Relaxed structures from a DFT study of the reaction Ru(C2H5)Cp(CO)2* → RuCp(CO)2* + C2H5* on Ru(0001) precovered with 10.1 H per nm²

They can include metastable forms and reference structures, such as a clean host or a free molecule. Learned potentials proposed many of the starting structures, and made any amorphous part.

A slab (H16Ru100), relaxed in rev-vdW-DF2 with the first 50 atoms held:
116
Lattice="13.5531 0 0 -6.7765 11.7373 0 0 0 25" pbc="T T F"
Ru 0 1.565 6
Ru 2.711 1.565 6
Ru 5.421 1.565 6
Ru 8.132 1.565 6
Ru 10.842 1.565 6
Ru -1.355 3.912 6
Ru 1.355 3.912 6
Ru 4.066 3.912 6
Ru 6.777 3.912 6
Ru 9.487 3.912 6
Ru -2.711 6.26 6
Ru 0 6.26 6
Ru 2.711 6.26 6
Ru 5.421 6.26 6
Ru 8.132 6.26 6
Ru -4.066 8.607 6
Ru -1.355 8.607 6
Ru 1.355 8.607 6
Ru 4.066 8.607 6
Ru 6.776 8.607 6
Ru -5.421 10.955 6
Ru -2.711 10.955 6
Ru 0 10.955 6
Ru 2.711 10.955 6
Ru 5.421 10.955 6
Ru 1.355 0.782 8.138
Ru 4.066 0.782 8.138
Ru 6.777 0.782 8.138
Ru 9.487 0.782 8.138
Ru 12.198 0.782 8.138
Ru 0 3.13 8.138
Ru 2.711 3.13 8.138
Ru 5.421 3.13 8.138
Ru 8.132 3.13 8.138
Ru 10.843 3.13 8.138
Ru -1.355 5.477 8.138
Ru 1.355 5.477 8.138
Ru 4.066 5.477 8.138
Ru 6.777 5.477 8.138
Ru 9.487 5.477 8.138
Ru -2.711 7.825 8.138
Ru 0 7.825 8.138
Ru 2.711 7.825 8.138
Ru 5.421 7.825 8.138
Ru 8.132 7.825 8.138
Ru -4.066 10.172 8.138
Ru -1.355 10.172 8.138
Ru 1.355 10.172 8.138
Ru 4.066 10.172 8.138
Ru 6.777 10.172 8.138
Ru 0.001 1.564 10.268
Ru 2.715 1.565 10.272
Ru 5.428 1.569 10.262
Ru 8.132 1.565 10.269
Ru 10.842 1.564 10.258
Ru -1.354 3.913 10.268
Ru 1.358 3.909 10.265
Ru 4.073 3.908 10.251
Ru 6.777 3.904 10.262
Ru 9.486 3.911 10.258
Ru -2.71 6.26 10.269
Ru 0.002 6.259 10.27
Ru 2.715 6.259 10.265
Ru 5.423 6.256 10.272
Ru 8.13 6.259 10.262
Ru -4.065 8.607 10.265
Ru -1.355 8.607 10.269
Ru 1.356 8.606 10.268
Ru 4.067 8.607 10.269
Ru 6.777 8.605 10.262
Ru -5.419 10.956 10.262
Ru -2.711 10.957 10.262
Ru 0 10.957 10.258
Ru 2.712 10.956 10.258
Ru 5.424 10.953 10.254
Ru 4.103 0.798 12.345
Ru 6.777 0.792 12.325
Ru 9.479 0.787 12.327
Ru 5.42 3.131 12.322
Ru 8.124 3.125 12.325
Ru 2.743 3.152 12.343
Ru 4.063 5.438 12.343
Ru 6.781 5.437 12.345
Ru 1.378 0.794 12.396
Ru 12.16 0.779 12.364
Ru 0.022 3.141 12.391
Ru 10.812 3.109 12.361
Ru 9.467 5.448 12.362
Ru -1.355 5.477 12.392
Ru 1.377 5.465 12.365
Ru -2.703 7.821 12.392
Ru 0 7.825 12.392
Ru 2.712 7.801 12.391
Ru 5.423 7.8 12.396
Ru 8.133 7.802 12.389
Ru -4.046 10.183 12.389
Ru -1.339 10.204 12.361
Ru 1.358 10.21 12.361
Ru 4.051 10.207 12.364
Ru 6.758 10.183 12.385
H 2.732 0.014 13.426
H 12.155 2.322 13.412
H 1.38 2.355 13.426
H 0.014 4.681 13.434
H 10.796 4.659 13.42
H -1.36 7.045 13.442
H 1.374 7.037 13.434
H 4.072 7.018 13.426
H 6.775 7.017 13.426
H 9.469 7.029 13.422
H -2.708 9.412 13.421
H 0.008 9.448 13.42
H 2.711 9.44 13.411
H 5.413 9.408 13.411
H 8.126 9.393 13.4
H 6.757 11.735 13.411
